Relaxed structures: C49-TiSi2 on AlGaSb2(110)

The contact is strained to fit the semiconductor's face, in one or more orientations, and the learned potential PET-MAD chose the terminations. DFT then relaxed each cell, with the semiconductor's middle held.

A periodic cell with two interfaces (Al24Ga29Sb53Si72Ti45), relaxed in r2SCAN:
223
Lattice="8.7165 6.1521 0 -8.7165 6.1521 0 -1.8215 -3.7407 44.0112" pbc="T T T"
Ga 0 0 1.09
Sb -2.179 1.532 1.09
Sb 2.179 1.532 1.09
Ga -4.358 6.152 1.09
Ga 0 6.152 1.09
Ga 4.358 6.152 1.09
Sb -2.179 7.684 1.09
Sb 2.179 7.684 1.09
Al -2.179 3.076 3.269
Al 2.179 3.076 3.269
Sb -4.358 4.62 3.269
Sb 0 4.62 3.269
Sb 4.358 4.62 3.269
Al -2.179 9.228 3.269
Al 2.179 9.228 3.269
Sb 0 10.772 3.269
Ga 0 0 5.448
Sb -2.179 1.532 5.448
Sb 2.179 1.532 5.448
Ga -4.358 6.152 5.448
Ga 0 6.152 5.448
Ga 4.358 6.152 5.448
Sb -2.179 7.684 5.448
Sb 2.179 7.684 5.448
Al -2.15 3.092 7.598
Al 2.174 3.078 7.625
Sb -4.327 4.605 7.617
Sb 4.363 4.584 7.586
Al 2.171 9.258 7.608
Sb -0.014 10.755 7.596
Sb 0.006 4.657 7.675
Al -2.168 9.175 7.695
Ga 4.274 6.232 9.64
Ga 0.014 0.027 9.72
Sb 2.27 1.421 9.716
Sb -2.189 1.473 9.694
Ga -4.263 6.093 9.824
Sb 2.127 7.748 9.798
Ga 0.036 6.127 9.944
Sb -2.161 7.707 9.987
Al -2.123 2.926 11.88
Al 2.37 2.863 11.908
Sb 0.145 4.31 11.948
Sb 4.168 4.877 11.866
Al 2.165 9.359 11.921
Sb -0.009 10.909 11.933
Sb -4.244 4.533 11.988
Al -2.316 9.574 11.968
Sb 2.625 1.444 14.306
Sb -1.986 1.889 14.364
Ga 3.816 5.9 14.411
Ga -0.056 -0.558 14.499
Sb 2.05 8.763 14.536
Sb 5.803 3.418 14.61
Ga 0.899 4.181 14.584
Sb -1.013 6.65 14.617
Ga -3.933 4.68 14.697
Ti 0.373 1.737 16.045
Ti -4.324 2.254 16.031
Ti 3.306 3.702 16.039
Ti -1.501 4.28 16.04
Ti -6.354 5.1 15.979
Ti 6.251 5.789 16.05
Ti 1.459 6.422 16.036
Ti -3.494 7.119 15.963
Ti -0.453 9.126 15.982
Si 1.882 2.685 17.95
Si -5.359 3.692 17.943
Si -7.776 4.044 17.921
Si 4.803 4.715 17.944
Si -0.044 5.392 17.944
Si -2.477 5.736 17.949
Si -4.903 6.089 17.916
Si 2.883 7.445 17.95
Si -1.977 8.129 17.902
Si 1.393 0.297 17.951
Si -1.012 0.622 17.951
Si -3.428 0.941 18.019
Si 4.305 2.329 17.968
Si -0.528 3.013 18.034
Si -2.95 3.338 17.96
Si 7.234 4.376 17.958
Si 2.383 5.059 18.009
Si 0.454 7.787 17.977
Ti -0.038 -0.755 19.988
Ti 2.861 1.3 19.991
Ti -1.981 1.979 20.023
Ti -6.816 2.672 19.987
Ti 5.774 3.344 19.981
Ti 0.926 4.038 20.015
Ti -3.923 4.718 19.984
Ti 3.835 6.081 20.012
Ti -1.015 6.768 19.978
Si -2.458 -0.419 20.633
Si 0.446 1.637 20.634
Si -4.402 2.327 20.635
Si 3.352 3.688 20.632
Si -1.501 4.38 20.632
Si -6.338 5.06 20.624
Si 1.408 6.431 20.629
Si -3.433 7.108 20.621
Si -0.523 9.159 20.622
Si -1.007 0.609 22.194
Si 1.898 2.664 22.195
Si -2.951 3.352 22.196
Si -7.79 4.033 22.184
Si 4.805 4.712 22.194
Si -0.043 5.404 22.189
Si -4.884 6.083 22.184
Si 2.861 7.453 22.193
Si -1.977 8.134 22.179
Ti 1.412 0.271 22.864
Ti -3.432 0.953 22.868
Ti 4.322 2.323 22.864
Ti -0.528 3.006 22.864
Ti -5.372 3.69 22.865
Ti 7.224 4.37 22.874
Ti 2.383 5.062 22.869
Ti -2.463 5.747 22.863
Ti 0.443 7.795 22.87
Si -0.039 -0.753 24.843
Si 2.868 1.295 24.831
Si -1.981 1.984 24.838
Si -6.824 2.666 24.844
Si 5.769 3.348 24.848
Si 0.929 4.028 24.828
Si -3.918 4.72 24.823
Si 3.836 6.082 24.847
Si -1.006 6.769 24.834
Si -2.463 -0.412 24.901
Si 0.444 1.636 24.889
Si -4.405 2.322 24.888
Si 3.354 3.688 24.892
Si -1.494 4.377 24.882
Si -6.34 5.057 24.883
Si 1.415 6.429 24.892
Si -3.425 7.112 24.888
Si -0.527 9.156 24.901
Ti -2.963 3.348 26.848
Ti -4.874 6.077 26.846
Ti -1.007 0.611 26.88
Ti -5.845 1.303 26.893
Ti 1.909 2.659 26.857
Ti -7.794 4.031 26.871
Ti 4.797 4.712 26.888
Ti -0.04 5.412 26.853
Ti -1.982 8.14 26.891
Si -0.555 2.999 27.489
Si 2.408 5.075 27.534
Si -2.431 5.761 27.533
Si -1.515 -1.78 27.571
Si 1.446 0.28 27.554
Si -3.433 0.961 27.624
Si 4.31 2.305 27.602
Si -5.411 3.67 27.553
Si 0.448 7.789 27.607
Si 0.908 4.049 28.947
Si -3.929 4.722 28.956
Si -0.033 -0.723 29.06
Si 2.871 1.267 29.181
Si -1.964 1.999 29.171
Si -6.798 2.635 29.222
Si 5.754 3.329 29.194
Si 3.801 6.096 29.192
Si -1.023 6.775 29.185
Ti -0.511 9.192 29.645
Ti -2.467 -0.423 29.713
Ti 0.467 1.724 29.666
Ti -1.504 4.385 29.701
Ti 1.368 6.381 29.685
Ti -3.454 7.056 29.726
Ti -4.354 2.367 29.788
Ti 3.272 3.685 29.79
Ti -6.332 5.026 29.813
Ga -0.303 -0.024 31.506
Sb -3.831 4.684 31.593
Ga 2.278 1.802 31.692
Sb 0.641 4.236 31.661
Ga -3.009 1.05 31.83
Ga -5.749 1.844 31.912
Ga -1.857 8.555 31.908
Sb 4.937 4.276 32.018
Sb -7.978 3.662 32.154
Sb -1.761 7.024 34.132
Al 0.323 -0.686 34.19
Sb 2.522 0.861 34.182
Al 0.391 5.415 34.15
Al -3.974 5.529 34.18
Sb -6.163 0.81 34.332
Sb -1.856 0.933 34.276
Al -3.98 -0.678 34.395
Ga -6.211 2.448 36.412
Ga 2.511 2.398 36.377
Ga -1.846 2.474 36.438
Sb 4.729 3.844 36.449
Sb 0.354 3.946 36.374
Sb -8.393 3.953 36.391
Sb -4.027 3.97 36.353
Ga -1.792 8.501 36.36
Al -4.001 -0.665 38.563
Al 0.358 -0.665 38.563
Sb -6.18 0.88 38.563
Sb -1.822 0.88 38.563
Sb 2.537 0.88 38.563
Al -4.001 5.487 38.563
Al 0.358 5.487 38.563
Sb -1.822 7.032 38.563
Ga -6.18 2.411 40.742
Ga -1.822 2.411 40.742
Ga 2.537 2.411 40.742
Sb -8.359 3.943 40.742
Sb -4.001 3.943 40.742
Sb 0.358 3.943 40.742
Sb 4.716 3.943 40.742
Ga -1.821 8.563 40.742
Al -4.001 -0.665 42.922
Al 0.358 -0.665 42.922
Sb -6.18 0.88 42.922
Sb -1.822 0.88 42.922
Sb 2.537 0.88 42.922
Al -4.001 5.487 42.922
Al 0.358 5.487 42.922
Sb -1.822 7.032 42.922

A periodic cell with two interfaces (Al18Ga20Sb36Si59Ti36), relaxed in r2SCAN:
169
Lattice="4.3582 6.1521 0 -8.7165 6.1521 0 -5.8034 0.8993 44.2604" pbc="T T T"
Sb -2.179 1.532 1.09
Ga -8.716 6.152 1.09
Ga -4.358 6.152 1.09
Ga 0 6.152 1.09
Sb -6.537 7.684 1.09
Sb -2.179 7.684 1.09
Al -2.179 3.076 3.269
Sb -4.358 4.62 3.269
Sb 0 4.62 3.269
Al -6.537 9.228 3.269
Al -2.179 9.228 3.269
Sb -4.358 10.772 3.269
Sb -2.179 1.532 5.448
Ga -8.716 6.152 5.448
Ga -4.358 6.152 5.448
Ga 0 6.152 5.448
Sb -6.537 7.684 5.448
Sb -2.179 7.684 5.448
Al -2.153 3.1 7.617
Sb -4.383 4.598 7.605
Sb 0.031 4.623 7.602
Al -2.209 9.228 7.597
Sb -4.385 10.735 7.61
Al -6.547 9.179 7.68
Ga 0.086 6.276 9.655
Sb -2.207 7.643 9.705
Sb -2.113 1.615 9.814
Ga -4.31 6.029 9.835
Ga -8.749 6.097 9.777
Sb -6.601 7.676 9.968
Sb -4.567 4.22 11.938
Sb -0.128 5.128 11.989
Al -2.425 8.737 12.118
Al -1.704 2.772 12.228
Al -7.735 8.789 12.229
Sb -4.532 11.143 12.338
Ga -4.865 6.987 12.377
Ti -6.184 5.37 14.199
Ti -9.061 7.419 14.243
Ti -3.99 8.593 14.235
Ti -6.833 10.591 14.199
Ti -3.286 3.414 14.349
Ti -1.044 6.428 14.281
Si -6.528 7.981 14.409
Si 1.466 7.008 14.49
Si -1.448 8.97 14.599
Si -0.727 3.855 14.705
Si -3.589 5.992 14.713
Si -4.324 11.071 14.949
Si -5.109 7.015 16.228
Si 0.037 7.969 16.239
Si -7.911 8.967 16.211
Si -2.147 4.915 16.318
Si -2.808 10.003 16.34
Si -5.882 12.139 16.277
Ti -1.777 2.355 16.898
Ti -4.686 4.415 16.901
Ti 0.379 5.399 16.902
Ti -7.608 6.442 16.911
Ti -2.515 7.473 16.895
Ti -5.411 9.531 16.92
Si -3.613 5.937 18.847
Si -2.885 0.804 18.853
Si -5.777 2.858 18.858
Si -3.238 3.366 18.859
Si -0.69 3.878 18.854
Si -8.688 4.909 18.866
Si -6.141 5.425 18.856
Si -1.062 6.444 18.857
Si -9.056 7.476 18.858
Si -6.507 7.989 18.86
Si -3.968 8.491 18.859
Si -6.879 10.552 18.856
Ti -4.332 1.832 20.849
Ti -2.151 4.91 20.843
Ti -7.23 3.881 20.85
Ti -10.147 5.935 20.852
Ti -5.056 6.958 20.855
Ti -7.96 9.013 20.857
Si -1.788 2.346 21.392
Si -4.69 4.396 21.391
Si 0.39 5.421 21.388
Si -7.6 6.447 21.39
Si -2.514 7.469 21.392
Si -5.419 9.521 21.39
Si -3.24 3.372 23.001
Si -6.144 5.421 22.997
Si -1.061 6.446 22.999
Si -9.05 7.472 23.001
Si -3.967 8.495 23.001
Si -6.872 10.547 22.998
Ti -2.876 0.809 23.527
Ti -5.781 2.858 23.534
Ti -0.695 3.882 23.525
Ti -8.685 4.908 23.523
Ti -3.601 5.932 23.535
Ti -6.511 7.984 23.523
Si -4.326 1.836 25.517
Si -7.238 3.88 25.527
Si -4.694 4.4 25.523
Si -2.148 4.894 25.532
Si -10.135 5.938 25.51
Si -7.597 6.45 25.528
Si -5.062 6.971 25.53
Si -2.516 7.468 25.526
Si -10.497 8.504 25.528
Si -5.427 9.519 25.532
Si -8.324 11.563 25.529
Si -7.961 9.01 25.554
Ti -3.232 3.368 27.476
Ti -6.136 5.459 27.483
Ti -1.058 6.429 27.48
Ti -9.097 7.413 27.46
Ti -3.984 8.498 27.48
Ti -6.825 10.609 27.465
Si -5.798 2.868 28
Si -3.601 5.93 28.028
Si -8.677 4.93 28.09
Si -11.585 6.953 28.06
Si -6.684 8.126 28.314
Si -9.225 9.883 28.338
Si -4.367 1.83 29.595
Si -2.135 4.913 29.637
Si -5.078 6.961 29.646
Si -7.2 3.922 29.696
Si -10.154 5.93 29.75
Ti -4.671 4.409 30.017
Ti -2.552 7.484 30.017
Ti -7.593 6.474 30.12
Ti -10.522 8.513 30.141
Ti -5.42 9.499 30.115
Ti -8.362 11.593 30.071
Sb -8.052 9.1 31.558
Ga -8.616 5.001 31.985
Ga -11.405 6.689 32.071
Ga -0.991 6.879 32.147
Ga -6.079 6.479 32.208
Sb -3.765 3.079 32.298
Sb -3.918 8.324 32.361
Al -8.011 9.972 34.188
Sb -10.258 5.51 34.338
Al -7.99 3.872 34.487
Sb -1.331 5.585 34.479
Sb -5.86 5.467 34.647
Al -3.545 4.171 34.658
Ga -10.131 7.035 36.603
Sb -8.006 8.626 36.555
Ga -5.866 7.097 36.7
Ga -1.394 7.068 36.65
Sb -3.638 8.538 36.676
Sb -12.293 8.586 36.659
Al -7.983 3.975 38.813
Al -3.624 3.975 38.813
Sb -10.162 5.52 38.813
Sb -5.803 5.52 38.813
Al -7.983 10.128 38.813
Sb -10.162 11.672 38.813
Ga -10.162 7.051 40.992
Ga -5.803 7.051 40.992
Ga -1.445 7.051 40.992
Sb -12.341 8.583 40.992
Sb -7.983 8.583 40.992
Sb -3.624 8.583 40.992
Al -7.983 3.975 43.171
Al -3.624 3.975 43.171
Sb -10.162 5.52 43.171
Sb -5.803 5.52 43.171
Al -7.983 10.128 43.171
Sb -10.162 11.672 43.171

A periodic cell with two interfaces (Al19Ga22Sb39Si60Ti36), relaxed in r2SCAN:
176
Lattice="4.3582 6.1521 0 -8.7165 6.1521 0 -1.083 4.6052 46.6528" pbc="T T T"
Ga -4.358 6.152 1.09
Ga 0 6.152 1.09
Sb -6.537 7.684 1.09
Sb -2.179 7.684 1.09
Sb 2.179 7.684 1.09
Ga -4.358 12.304 1.09
Al -2.179 3.076 3.269
Sb -4.358 4.62 3.269
Sb 0 4.62 3.269
Al -6.537 9.228 3.269
Al -2.179 9.228 3.269
Sb -4.358 10.772 3.269
Ga -4.358 6.152 5.448
Ga 0 6.152 5.448
Sb -6.537 7.684 5.448
Sb -2.179 7.684 5.448
Sb 2.179 7.684 5.448
Ga -4.358 12.304 5.448
Al -2.16 3.088 7.604
Sb -4.367 4.598 7.593
Sb 0.007 4.644 7.625
Al -6.555 9.218 7.647
Al -2.196 9.219 7.625
Sb -4.369 10.765 7.656
Ga -4.391 6.129 9.746
Ga 0.034 6.2 9.782
Sb -6.552 7.652 9.829
Sb -2.213 7.653 9.783
Sb 2.216 7.708 9.776
Ga -4.368 12.277 9.86
Al -2.108 3.221 11.837
Sb -4.428 4.534 11.843
Sb 0.07 4.712 11.954
Al -2.212 9.103 12.012
Al -6.563 9.187 12.01
Sb -4.418 10.783 12.148
Sb -2.458 7.343 14.107
Sb 2.102 8.221 14.176
Ga -4.626 5.596 14.278
Ga 0.504 5.879 14.346
Ga -5.582 11.825 14.453
Sb -6.774 8.078 14.579
Ga -2.714 10.091 14.599
Ti -3.985 8.48 16.431
Ti -6.88 10.546 16.437
Ti -1.769 11.665 16.42
Ti -4.667 13.663 16.388
Ti -1.051 6.506 16.453
Ti 1.13 9.517 16.45
Si -4.323 11.074 16.751
Si -0.724 3.948 16.886
Si -3.563 5.919 16.853
Si -1.406 9.068 16.944
Si 1.479 6.971 16.992
Si -6.489 8.022 17.177
Si 0.383 5.427 18.475
Si -2.5 7.495 18.452
Si 2.601 8.54 18.464
Si -5.358 9.613 18.495
Si -0.302 10.603 18.469
Si -3.271 12.57 18.488
Ti -2.135 4.938 19.138
Ti -5.034 6.994 19.142
Ti 0.05 8.019 19.136
Ti -7.951 9.03 19.125
Ti -2.851 10.073 19.127
Ti -5.768 12.115 19.118
Si -0.683 3.915 21.108
Si -3.588 5.965 21.109
Si -1.046 6.479 21.069
Si 1.494 6.99 21.11
Si -6.491 8.013 21.119
Si -3.95 8.528 21.076
Si -1.409 9.046 21.104
Si 1.132 9.552 21.069
Si -6.854 10.576 21.073
Si -4.312 11.091 21.117
Si -1.772 11.604 21.075
Si -4.68 13.651 21.073
Ti 0.408 5.449 23.059
Ti -2.5 7.5 23.06
Ti 2.586 8.525 23.06
Ti -5.407 9.554 23.061
Ti -0.32 10.578 23.063
Ti -3.225 12.631 23.061
Si -2.136 4.938 23.653
Si -5.042 6.989 23.653
Si 0.043 8.014 23.653
Si -7.948 9.04 23.653
Si -2.863 10.065 23.653
Si -5.77 12.115 23.654
Si -1.047 6.475 25.19
Si -3.953 8.527 25.187
Si 1.132 9.551 25.189
Si -6.859 10.577 25.189
Si -1.773 11.602 25.188
Si -4.681 13.653 25.189
Ti -0.682 3.91 25.782
Ti -3.59 5.962 25.78
Ti 1.496 6.988 25.781
Ti -6.498 8.016 25.782
Ti -1.412 9.038 25.778
Ti -4.315 11.092 25.778
Si 0.405 5.449 27.732
Si -2.5 7.506 27.735
Si 2.584 8.524 27.736
Si -5.407 9.553 27.724
Si -0.323 10.575 27.729
Si -3.225 12.625 27.723
Si -2.138 4.938 27.774
Si -5.043 6.988 27.762
Si 0.04 8.01 27.772
Si -7.948 9.036 27.77
Si -2.865 10.064 27.766
Si -5.772 12.111 27.77
Ti -1.037 6.475 29.705
Ti -3.95 8.53 29.711
Ti 1.126 9.544 29.699
Ti -6.861 10.576 29.725
Ti -1.767 11.604 29.698
Ti -4.688 13.639 29.718
Si -6.455 8.071 30.347
Si -0.709 3.88 30.373
Si -3.6 5.953 30.368
Si 1.508 6.998 30.404
Si -1.398 9.057 30.358
Si -4.365 11.026 30.353
Si -3.222 12.628 31.664
Si 0.374 5.42 31.883
Si -2.504 7.526 31.878
Si 2.54 8.562 31.993
Si -0.3 10.523 31.958
Si -5.413 9.528 32.083
Ti -2.162 4.966 32.334
Ti -5.07 6.925 32.416
Ti 0.028 7.969 32.402
Ti -7.975 9.001 32.408
Ti -2.858 10.117 32.412
Ti -5.748 12.12 32.462
Ga -3.789 8.54 34.235
Sb -3.465 12.67 34.265
Ga -6.666 10.259 34.377
Al -0.587 4.436 34.491
Ga -1.322 10.195 34.534
Sb -3.488 5.778 34.729
Sb 1.066 6.688 34.675
Sb -5.492 9.229 36.689
Al -3.278 7.557 36.816
Al -3.289 13.8 36.824
Sb -5.368 15.488 36.865
Al 1.178 7.84 37.009
Sb -1.143 9.152 36.977
Sb -3.285 6.114 39.048
Ga -5.442 10.725 38.985
Sb -7.583 12.299 39.048
Sb -3.28 12.273 39.011
Ga -1.05 4.641 39.056
Ga -1.115 10.762 39.06
Al -3.262 7.681 41.205
Al 1.096 7.681 41.205
Sb -5.441 9.226 41.205
Sb -1.083 9.226 41.205
Al -3.262 13.833 41.205
Sb -5.441 15.378 41.205
Ga -1.083 4.605 43.384
Sb -3.262 6.137 43.384
Ga -5.441 10.757 43.384
Ga -1.083 10.757 43.384
Sb -7.62 12.289 43.384
Sb -3.262 12.289 43.384
Al -3.262 7.681 45.563
Al 1.096 7.681 45.563
Sb -5.441 9.226 45.563
Sb -1.083 9.226 45.563
Al -3.262 13.833 45.563
Sb -5.441 15.378 45.563
